Relaxed point defects in ZrSn2O6 (Pnnm)

Each is one defect in a periodic cell, named by the atoms that it adds and removes. Nearby atoms may have rearranged, and its site needn't be the most stable one. Unless it was free, the lattice is the bulk crystal's, which may come from another functional.

Sn in place of one O atom (O71Sn25Zr12, charge +1, atomic moments summing to 0.8 μB), loosely relaxed in r2SCAN:
108
Lattice="0 9.6126 0 0 0 9.6405 14.4183 0 0" pbc="T T T"
Zr 0.017 0.021 0
O 8.378 3.168 -0.001
O 3.345 8.18 -0.001
O 13.477 0.934 1.601
O 3.87 0.976 1.608
Sn 2.43 2.416 1.615
O 0.985 3.858 1.646
O 5.704 3.948 1.586
O 10.599 4.045 1.586
O 13.515 5.704 1.556
O 3.833 5.774 1.627
O 8.635 5.751 1.607
Zr 7.061 7.17 1.639
Sn 2.416 7.254 1.607
O 0.944 8.676 1.6
O 5.692 8.737 1.602
O 8.705 1.086 1.735
Zr 7.091 2.408 1.66
Sn 12.045 2.463 1.663
Sn 12.148 7.144 1.692
O 10.628 8.467 1.91
Zr 0.018 0.035 3.224
Sn 4.768 0.034 3.223
Sn 9.614 0.02 3.238
O 1.51 1.503 3.216
O 6.235 1.49 3.238
O 3.367 3.348 3.207
O 8.09 3.443 3.198
O 12.947 3.353 3.244
Zr 0.033 4.832 3.234
Sn 4.758 4.842 3.228
Sn 9.623 4.837 3.217
O 11.178 6.172 3.246
O 1.485 6.331 3.211
O 3.356 8.171 3.208
O 8.087 8.202 3.157
O 11.078 1.458 3.273
O 6.223 6.274 3.277
O 13.035 8.085 3.268
O 8.658 0.937 4.819
O 3.844 0.955 4.818
O 13.492 0.968 4.82
Sn 2.438 2.436 4.819
Sn 11.985 2.41 4.82
Zr 7.245 2.487 4.818
O 10.482 3.833 4.818
O 0.982 3.88 4.819
O 5.682 3.895 4.819
O 3.808 5.753 4.819
O 8.737 5.81 4.819
O 13.518 5.758 4.818
Sn 11.994 7.204 4.819
Sn 2.419 7.258 4.818
Zr 7.244 7.297 4.819
O 10.51 8.635 4.82
O 0.995 8.724 4.82
O 5.708 8.731 4.819
Zr 0.018 0.035 6.415
Sn 4.768 0.034 6.414
Sn 9.614 0.02 6.399
O 1.51 1.502 6.422
O 6.229 1.493 6.396
O 11.078 1.462 6.374
O 3.366 3.348 6.431
O 8.089 3.442 6.438
O 12.946 3.356 6.393
Zr 0.035 4.835 6.404
Sn 4.758 4.841 6.409
Sn 9.623 4.835 6.419
O 11.183 6.166 6.392
O 1.485 6.332 6.426
O 6.222 6.275 6.358
O 13.034 8.086 6.371
O 3.356 8.172 6.429
O 8.086 8.201 6.479
O 10.622 8.458 7.722
O 8.696 1.082 7.897
Sn 12.149 7.143 7.946
O 13.472 0.936 8.039
O 3.87 0.976 8.029
Sn 2.429 2.416 8.023
Zr 7.09 2.407 7.975
Sn 12.049 2.467 7.977
O 0.983 3.856 7.99
O 8.635 5.749 8.029
O 3.832 5.775 8.01
Zr 7.061 7.17 7.997
Sn 2.416 7.255 8.031
O 0.945 8.678 8.038
O 5.692 8.737 8.035
O 5.704 3.95 8.051
O 10.596 4.036 8.052
O 13.519 5.706 8.082
Sn 4.762 0.04 9.639
O 1.499 1.502 9.639
O 6.23 1.502 9.638
Sn 9.888 1.572 9.635
O 13.014 3.309 9.636
O 3.319 3.364 9.639
Zr 0.117 4.734 9.639
Sn 4.699 4.848 9.638
Sn 9.59 4.908 9.639
O 1.522 6.295 9.638
O 6.141 6.276 9.639
O 10.889 6.564 9.638
O 8.047 7.978 9.638
O 12.884 8.136 9.639
Sn 9.925 8.572 9.636

Sn in place of one O atom (O71Sn25Zr12, charge +5, atomic moments summing to 0.7 μB), loosely relaxed in r2SCAN:
108
Lattice="0 9.6126 0 0 0 9.6405 14.4183 0 0" pbc="T T T"
Sn 4.067 0.075 0.008
O 1.761 1.293 0.003
O 11.112 1.484 -0.001
O 8.187 3.34 0.003
O 3.325 3.361 0.002
Sn 4.699 4.847 0.001
Zr 14.348 4.81 0
O 1.464 6.22 0
O 6.202 6.274 0.001
O 3.247 7.962 0.002
O 12.877 8.176 0
Sn 9.902 9.539 0
Zr 0.007 9.592 0
O 8.55 0.877 1.425
O 5.734 8.852 1.389
O 13.525 0.981 1.585
Sn 12.029 2.391 1.624
Sn 2.368 2.494 1.637
O 0.874 3.836 1.592
O 10.508 3.809 1.63
O 5.755 3.957 1.591
O 8.627 5.58 1.604
O 3.849 5.759 1.627
O 13.47 5.765 1.623
Sn 12.046 7.208 1.624
O 0.937 8.637 1.609
O 3.92 1.105 1.672
Zr 7.169 6.99 1.656
Sn 2.315 7.125 1.653
O 10.559 8.66 1.656
Zr 7.404 2.792 1.778
O 6.339 1.521 3.036
O 8.097 8.157 3.096
Zr 0.015 0.018 3.221
Sn 4.831 0.058 3.2
O 1.534 1.477 3.22
O 10.981 1.46 3.188
O 12.9 3.299 3.228
O 3.322 3.391 3.219
Sn 4.737 4.838 3.239
Zr 14.386 4.793 3.243
O 11.074 6.314 3.196
O 3.411 8.184 3.161
O 12.927 8.161 3.22
Sn 9.588 9.58 3.217
Sn 9.724 4.828 3.253
O 1.488 6.279 3.28
O 6.227 6.295 3.273
O 8.212 3.4 3.417
O 8.59 0.831 4.82
O 13.443 0.927 4.821
O 4.009 1.059 4.824
Zr 7.047 2.269 4.822
Sn 11.97 2.349 4.819
Sn 2.427 2.425 4.822
O 0.918 3.837 4.821
O 5.672 3.858 4.821
O 10.633 3.9 4.819
O 13.434 5.746 4.821
O 3.865 5.803 4.82
O 8.767 5.814 4.818
Sn 12.011 7.239 4.819
Sn 2.457 7.286 4.821
Zr 7.291 7.281 4.819
O 10.474 8.63 4.819
O 0.996 8.712 4.82
O 5.84 8.848 4.822
O 8.215 3.401 6.216
Zr 0.015 0.018 6.42
Sn 4.832 0.058 6.446
O 1.536 1.474 6.425
O 10.981 1.459 6.449
O 12.899 3.3 6.411
O 3.323 3.388 6.427
Sn 4.735 4.838 6.402
Sn 9.725 4.83 6.383
Zr 14.388 4.791 6.399
O 1.489 6.279 6.363
O 6.226 6.292 6.359
O 11.072 6.316 6.443
O 12.926 8.161 6.419
Sn 9.589 9.579 6.422
O 3.409 8.185 6.481
O 8.101 8.151 6.543
O 6.341 1.527 6.61
Zr 7.411 2.806 7.863
O 3.926 1.102 7.981
Sn 12.028 2.39 8.014
Sn 2.369 2.491 8.009
O 10.505 3.806 8.007
O 5.758 3.962 8.05
O 8.619 5.567 8.033
O 3.851 5.761 8.015
O 13.47 5.765 8.018
Zr 7.163 6.986 7.979
Sn 2.317 7.127 7.989
Sn 12.047 7.209 8.015
O 0.936 8.637 8.032
O 10.561 8.662 7.984
O 13.525 0.981 8.056
O 0.875 3.834 8.05
O 8.553 0.88 8.21
O 5.741 8.839 8.237
Sn 7.005 0.206 9.627
O 12.844 3.365 9.639
Sn 9.744 4.778 9.639
O 11.043 6.324 9.638
O 8.15 8.155 9.636
